Relaxed surfaces of W3Re2O16 (C2)

Miller indices refer to the conventional cell with roughly a = 9.5 Å, b = 5.3 Å, c = 11.7 Å, beta = 90.5°. A slab's termination, or an adsorbate's site, needn't be the most stable one. Unless it was free, the lattice is the bulk crystal's, which may come from another functional.

A (001) slab (16 O, 2 Re and 3 W atoms), relaxed in r2SCAN+rVV10+U:
21
Lattice="5.4112 0 0 -2.7056 4.7107 0 0 0 25.971" pbc="T T F"
O 0.236 3.212 7.408
O -2.031 4.371 8.252
Re -0.686 3.507 8.79
O 4.025 2.046 9.522
O 1.281 2.244 9.703
O 0.048 4.622 9.989
W 2.457 1.72 10.844
O 2.807 3.381 11.621
O 4.107 0.982 12.037
O 1.406 0.999 12.09
W 5.229 0 12.986
O -1.3 3.711 13.881
O 1.402 3.729 13.934
O 0.101 1.33 14.35
W -0.249 2.991 15.127
O 2.754 0.088 15.982
O 3.987 2.467 16.268
O 1.319 2.665 16.449
Re 2.019 1.203 17.181
O 0.674 0.34 17.719
O 2.942 1.499 18.563

A (001) slab (32 O, 4 Re and 6 W atoms), relaxed in r2SCAN+rVV10+U with the first 26 atoms held:
42
Lattice="5.4112 0 0 -2.7056 4.7107 0 0 0 37.6451" pbc="T T F"
O 1.383 0.996 12.055
O 4.087 0.986 12.058
W 5.222 0 12.986
O -1.323 3.715 13.916
O 1.381 3.724 13.913
O 0.089 1.33 14.346
W -0.232 2.993 15.131
O 2.796 0.098 15.983
O -1.353 2.469 16.326
O 1.404 2.675 16.37
Re 2.009 1.202 17.15
O 0.611 0.359 17.559
O 2.861 1.437 18.601
O 0.155 3.017 19.044
O -2.094 4.095 20.086
Re -0.696 3.252 20.495
O 4.109 1.779 21.276
O 1.353 1.985 21.319
O 0.091 4.356 21.663
W 2.473 1.461 22.514
O 2.795 3.124 23.299
O 1.383 0.74 23.729
O 4.087 0.73 23.732
W 2.516 4.454 24.66
O -1.323 3.458 25.59
O 1.381 3.468 25.587
O 0.227 3.211 7.397
O -2.033 4.364 8.268
Re -0.676 3.509 8.791
O 4.053 2.048 9.541
O 1.308 2.26 9.68
O 0.068 4.63 9.978
W 2.462 1.722 10.837
O 2.805 3.381 11.625
O 0.099 1.073 26.021
W -0.244 2.732 26.808
O 0.068 4.534 27.667
O 4.014 2.194 27.965
O 1.347 2.406 28.104
Re 2.029 0.945 28.854
O 0.673 0.09 29.377
O 2.933 1.243 30.248
